Relaxed surfaces of KSi2V3O9 (P63/mmc)

Miller indices refer to the conventional cell with roughly a = 5.8 Å, c = 13.0 Å. A slab's termination, or an adsorbate's site, needn't be the most stable one. Unless it was free, the lattice is the bulk crystal's, which may come from another functional.

A (0001) slab with H added as an adsorbate (1 H, 4 K, 36 O, 8 Si and 12 V atoms, net moment 1 μB), relaxed in r2SCAN+U with the first 18 atoms held:
61
Lattice="5.7722 0 0 0 10.0034 0 0 0 28.7231" pbc="T T F"
K 5.764 5.172 6.367
O 2.875 5.073 6.501
Si 2.878 5.071 8.06
Si 5.766 0.033 8.598
O 1.36 0.832 8.573
O 4.399 0.831 8.574
O 5.768 8.452 8.588
O 2.88 3.513 8.711
O 1.511 5.817 8.707
O 4.245 5.82 8.702
O 5.768 3.435 8.861
O 2.882 8.367 8.896
V 2.881 0.057 9.773
V 1.47 2.596 9.765
V 4.295 2.601 9.765
V 1.443 7.497 9.796
V 4.322 7.492 9.793
V 5.764 5.071 9.873
O 2.884 1.726 10.729
O 5.77 6.759 10.812
O 5.769 1.612 10.894
O 1.332 9.305 10.914
O 4.435 9.302 10.926
O 1.516 4.253 11.028
O 4.242 4.258 11.027
O 2.881 6.612 10.999
Si 5.771 0.076 11.479
Si 2.877 5.043 11.482
O 0.029 0.106 13.088
K 5.747 3.381 13.116
O 2.876 5.068 13.125
K 2.851 8.344 13.126
Si 0.019 0.038 14.721
Si 2.847 5.072 14.735
O 5.755 1.609 15.226
O 1.34 9.248 15.224
O 4.422 9.279 15.177
O 1.518 4.285 15.304
O 4.167 4.291 15.333
O 2.817 6.583 15.341
O 2.856 1.738 15.446
O 5.733 6.677 15.459
V 1.408 2.513 16.383
V 4.318 2.497 16.404
V 2.944 9.997 16.367
V 5.74 5.083 16.456
V 1.355 7.56 16.497
V 4.299 7.625 16.453
O 5.748 3.353 17.345
O 2.791 8.42 17.448
O 4.446 0.846 17.612
O 1.375 0.851 17.566
Si 2.868 5.028 17.587
O 5.757 8.511 17.646
O 2.868 3.431 17.672
O 1.486 5.788 17.694
O 4.231 5.821 17.677
Si 0.032 0.067 18.058
K 2.877 1.338 19.601
O 0.087 0.127 19.744
H 0.054 9.23 20.08

A (0001) slab with H added as an adsorbate (1 H, 4 K, 36 O, 8 Si and 12 V atoms, net moment 1 μB), relaxed in r2SCAN+U with the first 18 atoms held:
61
Lattice="5.7722 0 0 0 10.0034 0 0 0 28.7231" pbc="T T F"
K 5.764 5.172 6.367
O 2.875 5.073 6.501
Si 2.878 5.071 8.06
Si 5.766 0.033 8.598
O 1.36 0.832 8.573
O 4.399 0.831 8.574
O 5.768 8.452 8.588
O 2.88 3.513 8.711
O 1.511 5.817 8.707
O 4.245 5.82 8.702
O 5.768 3.435 8.861
O 2.882 8.367 8.896
V 2.881 0.057 9.773
V 1.47 2.596 9.765
V 4.295 2.601 9.765
V 1.443 7.497 9.796
V 4.322 7.492 9.793
V 5.764 5.071 9.873
O 2.885 1.726 10.729
O 5.77 6.76 10.813
O 5.768 1.609 10.91
O 1.331 9.306 10.922
O 4.432 9.302 10.916
O 1.521 4.256 11.032
O 4.244 4.258 11.018
O 2.881 6.617 10.991
Si 5.765 0.071 11.484
Si 2.883 5.048 11.478
O 5.755 0.049 13.097
K 5.739 3.405 13.136
O 2.916 5.1 13.115
K 2.87 8.365 13.102
Si 5.742 0.049 14.732
Si 2.888 5.077 14.727
O 5.708 1.615 15.201
O 1.322 9.277 15.234
O 4.385 9.28 15.229
O 1.532 4.324 15.254
O 4.187 4.307 15.337
O 2.868 6.622 15.307
O 2.82 1.766 15.503
O 5.74 6.753 15.508
V 2.852 0.084 16.367
V 4.353 2.493 16.431
V 1.313 2.602 16.419
V 4.328 7.589 16.448
V 0.046 5.027 16.477
V 1.401 7.57 16.451
O 2.856 8.431 17.358
O 5.665 3.392 17.519
O 1.311 0.842 17.577
O 4.381 0.791 17.627
Si 2.927 5.049 17.616
O 5.755 8.479 17.606
O 2.864 3.465 17.706
O 1.568 5.855 17.669
O 4.28 5.864 17.671
Si 5.755 0.037 18.062
K 2.82 1.515 19.577
O 0.036 0.052 19.743
H 0.037 9.155 20.078

A (0001) slab with H added as an adsorbate (1 H, 4 K, 36 O, 8 Si and 12 V atoms, net moment 1 μB), relaxed in r2SCAN+U with the first 18 atoms held:
61
Lattice="5.7722 0 0 0 10.0034 0 0 0 28.7231" pbc="T T F"
K 5.764 5.172 6.367
O 2.875 5.073 6.501
Si 2.878 5.071 8.06
Si 5.766 0.033 8.598
O 1.36 0.832 8.573
O 4.399 0.831 8.574
O 5.768 8.452 8.588
O 2.88 3.513 8.711
O 1.511 5.817 8.707
O 4.245 5.82 8.702
O 5.768 3.435 8.861
O 2.882 8.367 8.896
V 2.881 0.057 9.773
V 1.47 2.596 9.765
V 4.295 2.601 9.765
V 1.443 7.497 9.796
V 4.322 7.492 9.793
V 5.764 5.071 9.873
O 2.884 1.729 10.729
O 5.77 6.756 10.812
O 5.769 1.582 10.897
O 1.338 9.294 10.92
O 4.429 9.29 10.917
O 1.528 4.259 11.041
O 4.238 4.263 11.041
O 2.882 6.627 10.97
Si 5.767 0.046 11.49
Si 2.881 5.069 11.48
O 5.766 0.01 13.099
K 5.771 3.219 13.061
O 2.884 5.254 13.122
K 2.883 8.321 13.107
Si 2.882 4.838 14.674
Si 5.768 9.972 14.748
O 1.489 4.096 15.079
O 4.275 4.097 15.079
O -0.001 1.534 15.211
O 1.356 9.178 15.212
O 4.406 9.183 15.212
O 2.882 1.675 15.388
O 5.769 6.744 15.492
O 2.884 6.15 15.713
V 2.879 0.005 16.349
V 1.456 2.487 16.336
V 4.318 2.486 16.331
V 5.766 4.99 16.411
V 1.338 7.548 16.572
V 4.42 7.553 16.563
O 2.887 3.642 17.359
Si 2.884 5.258 17.358
O 2.878 8.379 17.36
O 1.378 0.833 17.488
O 4.377 0.837 17.494
O 5.77 3.261 17.51
O 5.761 8.563 17.587
O 1.444 5.863 17.741
O 4.324 5.866 17.742
Si 5.763 0.142 18.154
H 5.768 3.327 18.47
O 5.769 0.257 19.712
K 2.879 0.156 19.838

A (0001) slab with H added as an adsorbate (1 H, 4 K, 36 O, 8 Si and 12 V atoms, net moment 1 μB), relaxed in r2SCAN+U with the first 18 atoms held:
61
Lattice="5.7722 0 0 0 10.0034 0 0 0 28.7231" pbc="T T F"
K 5.764 5.172 6.367
O 2.875 5.073 6.501
Si 2.878 5.071 8.06
Si 5.766 0.033 8.598
O 1.36 0.832 8.573
O 4.399 0.831 8.574
O 5.768 8.452 8.588
O 2.88 3.513 8.711
O 1.511 5.817 8.707
O 4.245 5.82 8.702
O 5.768 3.435 8.861
O 2.882 8.367 8.896
V 2.881 0.057 9.773
V 1.47 2.596 9.765
V 4.295 2.601 9.765
V 1.443 7.497 9.796
V 4.322 7.492 9.793
V 5.764 5.071 9.873
O 2.885 1.725 10.729
O 5.77 6.759 10.811
O 5.77 1.612 10.887
O 1.332 9.306 10.924
O 4.437 9.303 10.92
O 1.519 4.254 11.026
O 4.243 4.258 11.026
O 2.882 6.608 10.996
Si 5.768 0.08 11.48
Si 2.879 5.04 11.494
O 5.768 0.127 13.09
K 5.766 3.37 13.108
O 2.879 5.068 13.133
K 2.884 8.343 13.079
Si 5.77 0.076 14.726
Si 2.878 5.074 14.756
O 5.77 1.643 15.23
O 1.364 9.279 15.164
O 4.407 9.274 15.164
O 1.531 4.266 15.263
O 4.225 4.268 15.264
O 2.883 6.634 15.26
O 2.904 1.782 15.363
O 0 6.708 15.445
V 2.885 0.048 16.303
V 1.506 2.552 16.407
V 4.259 2.565 16.416
V 5.764 5.081 16.442
V 1.423 7.568 16.428
V 4.349 7.568 16.424
O 5.765 3.298 17.244
O 2.885 8.444 17.329
O 1.38 0.87 17.447
O 4.389 0.872 17.448
O 5.769 8.55 17.448
O 1.524 5.821 17.55
O 4.247 5.822 17.549
O 2.89 3.479 17.568
Si 5.771 0.103 18.081
Si 2.885 5.069 18.083
O 0 0.147 19.638
H 2.888 5.055 19.555
K 2.886 0.271 19.83

A (0001) slab with H added as an adsorbate (1 H, 4 K, 36 O, 8 Si and 12 V atoms, net moment 1 μB), relaxed in r2SCAN+U with the first 18 atoms held:
61
Lattice="5.7722 0 0 0 10.0034 0 0 0 28.7231" pbc="T T F"
K 5.764 5.172 6.367
O 2.875 5.073 6.501
Si 2.878 5.071 8.06
Si 5.766 0.033 8.598
O 1.36 0.832 8.573
O 4.399 0.831 8.574
O 5.768 8.452 8.588
O 2.88 3.513 8.711
O 1.511 5.817 8.707
O 4.245 5.82 8.702
O 5.768 3.435 8.861
O 2.882 8.367 8.896
V 2.881 0.057 9.773
V 1.47 2.596 9.765
V 4.295 2.601 9.765
V 1.443 7.497 9.796
V 4.322 7.492 9.793
V 5.764 5.071 9.873
O 2.885 1.726 10.728
O 5.77 6.759 10.813
O 5.771 1.609 10.909
O 1.336 9.305 10.919
O 4.437 9.303 10.919
O 1.519 4.254 11.017
O 4.243 4.26 11.031
O 2.882 6.617 10.991
Si 5.771 0.071 11.484
Si 2.876 5.048 11.478
O 0.009 0.051 13.097
K 0.032 3.406 13.134
O 2.843 5.097 13.115
K 2.898 8.37 13.1
Si 0.016 0.05 14.731
Si 2.88 5.08 14.727
O 0.051 1.617 15.202
O 4.237 4.325 15.249
O 1.377 9.287 15.23
O 4.441 9.276 15.233
O 2.894 6.626 15.302
O 1.585 4.312 15.351
O 2.941 1.771 15.5
O 0.025 6.751 15.505
V 2.896 0.088 16.368
V 1.405 2.493 16.432
V 4.447 2.599 16.42
V 4.359 7.569 16.442
V 5.716 5.03 16.478
V 1.429 7.592 16.452
O 2.903 8.431 17.351
O 0.089 3.392 17.519
O 1.362 0.797 17.629
O 4.435 0.838 17.58
Si 2.825 5.046 17.607
O 5.771 8.478 17.606
O 2.892 3.462 17.705
O 1.476 5.866 17.676
O 4.184 5.852 17.656
Si 5.767 0.036 18.065
K 2.919 1.516 19.579
O 5.718 0.051 19.746
H 5.738 9.154 20.083

A (0001) slab (4 K, 36 O, 8 Si and 12 V atoms), relaxed in r2SCAN+U with the first 18 atoms held:
60
Lattice="5.7722 0 0 0 10.0034 0 0 0 28.7231" pbc="T T F"
K 5.764 5.172 6.367
O 2.875 5.073 6.501
Si 2.878 5.071 8.06
Si 5.766 0.033 8.598
O 1.36 0.832 8.573
O 4.399 0.831 8.574
O 5.768 8.452 8.588
O 2.88 3.513 8.711
O 1.511 5.817 8.707
O 4.245 5.82 8.702
O 5.768 3.435 8.861
O 2.882 8.367 8.896
V 2.881 0.057 9.773
V 1.47 2.596 9.765
V 4.295 2.601 9.765
V 1.443 7.497 9.796
V 4.322 7.492 9.793
V 5.764 5.071 9.873
O 2.885 1.726 10.729
O 5.77 6.759 10.813
O 5.769 1.61 10.9
O 1.332 9.306 10.921
O 4.436 9.303 10.918
O 1.52 4.254 11.026
O 4.244 4.258 11.027
O 2.882 6.614 10.992
Si 5.768 0.075 11.485
Si 2.88 5.045 11.479
O 5.768 0.087 13.096
K 0.002 3.364 13.121
O 2.876 5.091 13.119
K 2.883 8.366 13.091
Si 5.766 0.048 14.736
Si 2.882 5.08 14.73
O 5.769 1.616 15.222
O 1.358 9.264 15.189
O 4.405 9.26 15.188
O 1.549 4.307 15.298
O 4.219 4.309 15.291
O 2.883 6.615 15.317
O 2.884 1.763 15.402
O 5.771 6.734 15.487
V 2.877 0.075 16.342
V 1.436 2.495 16.422
V 4.329 2.5 16.418
V 5.767 5.064 16.442
V 4.356 7.603 16.45
V 1.408 7.608 16.452
O 5.767 3.371 17.319
O 2.882 8.442 17.355
O 1.357 0.824 17.515
O 4.395 0.822 17.507
O 5.765 8.521 17.505
O 2.881 3.455 17.626
Si 2.879 5.04 17.618
O 1.512 5.839 17.643
O 4.246 5.838 17.642
Si 5.762 0.075 18.155
O 5.755 0.077 19.714
K 2.876 0.167 19.848
